Relaxed surfaces of YZr4N4 (C2/m)

Miller indices refer to the conventional cell with roughly a = 10.9 Å, b = 3.3 Å, c = 8.1 Å, beta = 119.5°. A slab's termination, or an adsorbate's site, needn't be the most stable one. Unless it was free, the lattice is the bulk crystal's, which may come from another functional.

A (31-2) slab with H added as an adsorbate (HN16Y4Zr16), relaxed in r2SCAN with the first 18 atoms held:
37
Lattice="7.2937 0 0 -0.0485 7.3854 0 0 0 22.4689" pbc="T T F"
N 2.259 0.774 6.432
N 6.536 2.317 6.448
N 0.698 5.09 6.465
Zr 2.827 6.019 6.537
N 4.957 6.601 6.477
Y -0.047 7.38 6.45
Zr 4.384 1.361 6.64
Zr 1.397 2.96 6.627
Zr 5.874 4.464 6.606
N 5.799 4.467 8.722
Zr 2.159 0.715 8.771
N 4.326 1.446 8.795
N 1.473 2.945 8.773
N 7.231 7.314 8.803
Y 6.556 2.175 8.861
Zr 3.626 3.608 8.913
Zr 0.707 5.175 8.855
Zr 5.083 6.662 8.855
Zr 1.458 3.003 11.044
Zr 4.332 1.405 11.118
Y 5.804 4.414 11.112
Zr 7.237 7.326 11.106
N 6.547 2.119 11.249
N 3.596 3.636 11.225
N 0.745 5.164 11.179
Zr 2.927 5.85 11.201
N 5.09 6.667 11.175
Zr 6.499 2.124 13.337
Zr 0.696 5.278 13.315
N 4.453 1.466 13.444
Zr 3.635 3.567 13.402
N 0.134 0.025 13.477
Zr 2.282 0.651 13.537
N 5.869 4.273 13.543
Y 5.068 6.573 13.518
N 2.807 5.833 13.552
H 2.31 2.451 14.629

A (31-2) slab with Cl added as an adsorbate (ClN16Y4Zr16), relaxed in r2SCAN with the first 18 atoms held:
37
Lattice="7.2937 0 0 -0.0485 7.3854 0 0 0 22.4689" pbc="T T F"
N 2.259 0.774 6.432
N 6.536 2.317 6.448
N 0.698 5.09 6.465
Zr 2.827 6.019 6.537
N 4.957 6.601 6.477
Y -0.047 7.38 6.45
Zr 4.384 1.361 6.64
Zr 1.397 2.96 6.627
Zr 5.874 4.464 6.606
N 5.799 4.467 8.722
Zr 2.159 0.715 8.771
N 4.326 1.446 8.795
N 1.473 2.945 8.773
N 7.231 7.314 8.803
Y 6.556 2.175 8.861
Zr 3.626 3.608 8.913
Zr 0.707 5.175 8.855
Zr 5.083 6.662 8.855
Zr 1.445 3.016 11.038
Zr 4.331 1.4 11.118
Y 5.81 4.412 11.109
Zr 7.245 7.32 11.113
N 3.602 3.636 11.207
N 0.739 5.158 11.179
Zr 2.917 5.872 11.192
N 5.102 6.667 11.172
N 6.543 2.111 11.261
Zr 0.708 5.209 13.344
Zr 6.525 2.135 13.37
Zr 3.675 3.624 13.367
Zr 2.258 0.562 13.496
N 4.402 1.507 13.498
N 5.806 4.276 13.513
N 2.818 5.831 13.548
Y 5.079 6.591 13.51
N 0.077 7.352 13.474
Cl 1.495 2.846 15.091
